Relaxed point defects in GaAlSb2 (R3m)

Each is one defect in a periodic cell, named by the atoms that it adds and removes. Nearby atoms may have rearranged, and its site needn't be the most stable one. Unless it was free, the lattice is the bulk crystal's, which may come from another functional.

One interstitial Al atom (Al25Ga24Sb48, charge +3), relaxed in r2SCAN:
97
Lattice="13.0621 7.5414 0 13.0621 -7.5414 0 -4.354 5.0276 -14.2109" pbc="T T T"
Ga 15.246 1.257 -14.193
Sb 8.711 -2.515 -11.564
Sb 6.53 1.232 -11.561
Sb 2.167 1.255 -11.564
Sb 10.889 1.258 -11.566
Sb -0.003 5.03 -11.561
Sb 4.332 5.041 -11.557
Sb 8.725 5.044 -11.563
Sb 13.063 5.031 -11.561
Sb 17.414 5.027 -11.56
Sb 6.528 8.812 -11.565
Sb 10.884 8.804 -11.564
Sb 15.234 1.262 -11.548
Al 6.534 3.77 -10.835
Al 4.339 -0.001 -10.691
Al 8.724 -0.004 -10.692
Al 13.062 -0.002 -10.683
Al -2.176 3.771 -10.682
Al 2.167 3.761 -10.688
Al 10.896 3.764 -10.69
Al 15.24 3.777 -10.678
Al 19.597 3.781 -10.684
Al 13.056 7.543 -10.684
Al 4.36 7.558 -10.687
Al 8.705 7.56 -10.691
Sb 10.88 -3.772 -8.005
Sb 4.355 -0.047 -8.011
Sb 8.703 -0.047 -8.011
Sb 13.049 0.002 -8.008
Sb 17.366 0.022 -8.008
Sb 2.136 3.798 -8.009
Sb 6.528 3.771 -8.042
Sb 10.92 3.796 -8.01
Sb 15.231 3.77 -8.002
Sb 19.591 3.765 -8.009
Sb 13.065 7.544 -8.009
Sb 8.744 7.559 -8.01
Ga 4.275 2.464 -7.189
Ga 8.797 2.461 -7.193
Ga 6.528 6.385 -7.186
Ga 6.534 -1.28 -7.114
Ga 10.903 -1.269 -7.122
Ga 15.219 -1.246 -7.114
Ga -0.01 2.501 -7.125
Ga 13.077 2.498 -7.118
Ga 17.421 2.534 -7.121
Ga 21.771 2.529 -7.123
Ga 10.906 6.295 -7.115
Ga 15.227 6.277 -7.121
Al 6.539 3.774 -5.339
Sb 13.048 -5.011 -4.472
Sb 6.528 -1.286 -4.468
Sb 10.873 -1.276 -4.47
Sb 15.205 -1.241 -4.467
Sb 13.076 2.531 -4.466
Sb 17.392 2.519 -4.469
Sb 21.79 2.514 -4.471
Sb 10.906 6.299 -4.469
Sb 15.248 6.271 -4.469
Sb 19.584 -1.211 -4.441
Sb 4.323 2.499 -4.443
Sb 8.747 2.487 -4.444
Al 8.706 -2.519 -3.545
Al 13.057 -2.513 -3.545
Al 17.346 -2.47 -3.504
Al 2.047 1.184 -3.498
Al 6.536 1.181 -3.503
Al 11.026 1.177 -3.499
Al 15.238 1.257 -3.541
Al 23.951 1.257 -3.543
Al 19.595 1.415 -3.496
Al 13.066 5.033 -3.545
Al 17.416 5.026 -3.542
Al 8.77 5.063 -3.507
Sb 8.704 -2.525 -0.882
Sb 13.055 -2.514 -0.882
Sb 17.42 -2.518 -0.851
Sb 19.589 1.247 -0.855
Sb 2.186 1.26 -0.856
Sb 10.874 1.262 -0.855
Sb 15.234 1.262 -0.88
Sb 23.953 1.257 -0.88
Sb 8.7 5.029 -0.854
Sb 13.066 5.031 -0.884
Sb 17.41 5.017 -0.881
Sb 6.528 1.261 -0.848
Ga 6.532 -3.763 -0.004
Ga 10.889 -3.772 -0.013
Ga 15.231 -3.764 -0.005
Ga 4.359 -0.024 0
Ga 8.712 -0.022 -0.011
Ga 13.074 -0.007 -0.015
Ga 17.404 0.006 0.001
Ga 21.788 0.01 0.001
Ga 10.903 3.783 -0.005
Ga 15.239 3.771 -0.002
Ga 13.062 7.535 -0.003

Ga in place of one Sb atom (Al24Ga25Sb47, charge -2), relaxed in r2SCAN:
96
Lattice="13.0621 7.5414 0 13.0621 -7.5414 0 -4.354 5.0276 -14.2109" pbc="T T T"
Sb 8.708 -2.504 -11.559
Sb 2.169 1.257 -11.594
Sb 6.53 1.259 -11.588
Sb 10.883 1.255 -11.558
Sb 15.246 1.26 -11.561
Sb 0.013 5.023 -11.562
Sb 4.354 5.033 -11.585
Sb 8.695 5.018 -11.567
Sb 13.06 5.033 -11.554
Sb 17.417 5.047 -11.564
Sb 6.528 8.802 -11.556
Sb 10.886 8.798 -11.557
Al 4.351 0.033 -10.675
Al 8.689 0.016 -10.664
Al 13.07 -0.001 -10.676
Al -2.17 3.776 -10.67
Al 2.203 3.756 -10.671
Al 6.509 3.759 -10.668
Al 10.88 3.774 -10.67
Al 15.248 3.777 -10.671
Al 19.591 3.779 -10.669
Al 4.358 7.522 -10.665
Al 8.709 7.531 -10.675
Al 13.081 7.555 -10.664
Sb 10.88 -3.769 -7.989
Sb 4.35 -0.001 -7.997
Sb 8.711 -0.009 -7.986
Sb 13.067 -0.001 -7.998
Sb 17.419 0.005 -7.983
Sb 2.173 3.768 -7.989
Sb 6.533 3.766 -7.988
Sb 10.879 3.765 -7.987
Sb 15.241 3.773 -7.989
Sb 19.596 3.776 -7.989
Sb 8.703 7.533 -7.996
Sb 13.053 7.54 -7.983
Ga 6.528 -1.251 -7.088
Ga 10.899 -1.254 -7.085
Ga 15.248 -1.26 -7.103
Ga 0.001 2.514 -7.093
Ga 4.358 2.509 -7.102
Ga 8.71 2.503 -7.091
Ga 13.069 2.51 -7.106
Ga 17.427 2.518 -7.092
Ga 21.774 2.502 -7.093
Ga 6.535 6.277 -7.098
Ga 10.886 6.28 -7.095
Ga 15.244 6.288 -7.1
Sb 13.048 -5.023 -4.435
Sb 6.557 -1.275 -4.444
Sb 10.858 -1.273 -4.441
Sb 15.233 -1.258 -4.444
Sb 19.592 -1.254 -4.44
Sb 4.356 2.506 -4.443
Sb 8.707 2.5 -4.434
Sb 13.058 2.509 -4.446
Sb 17.424 2.522 -4.435
Sb 21.764 2.544 -4.449
Sb 10.878 6.29 -4.438
Sb 15.24 6.283 -4.442
Al 17.415 -2.518 -3.552
Al 2.171 1.26 -3.552
Al 15.247 1.26 -3.552
Al 13.061 5.027 -3.552
Al 13.049 -2.5 -3.535
Al 6.528 1.233 -3.534
Al 10.892 1.236 -3.535
Al 19.611 1.262 -3.533
Al 23.924 1.266 -3.533
Al 8.707 5.018 -3.549
Al 17.431 5.043 -3.533
Al 8.708 -2.516 -3.4
Ga 8.701 -2.514 -0.941
Sb 13.021 -2.539 -0.863
Sb 17.413 -2.518 -0.875
Sb 6.579 1.23 -0.86
Sb 10.847 1.241 -0.862
Sb 2.183 1.256 -0.874
Sb 15.241 1.258 -0.875
Sb 19.586 1.3 -0.86
Sb 23.945 1.312 -0.86
Sb 8.708 5.028 -0.874
Sb 13.061 5.034 -0.875
Sb 17.456 5.001 -0.86
Ga 6.742 -3.659 -0.076
Ga 10.683 -3.641 -0.071
Ga 8.729 -0.238 -0.072
Ga 13.047 -7.526 -0.018
Ga 15.226 -3.759 -0.016
Ga 4.382 -0.012 -0.026
Ga 13.055 -0.01 -0.033
Ga 17.439 0.003 -0.014
Ga 21.775 0.019 -0.028
Ga 6.533 3.744 -0.019
Ga 10.894 3.753 -0.014
Ga 15.259 3.787 -0.017
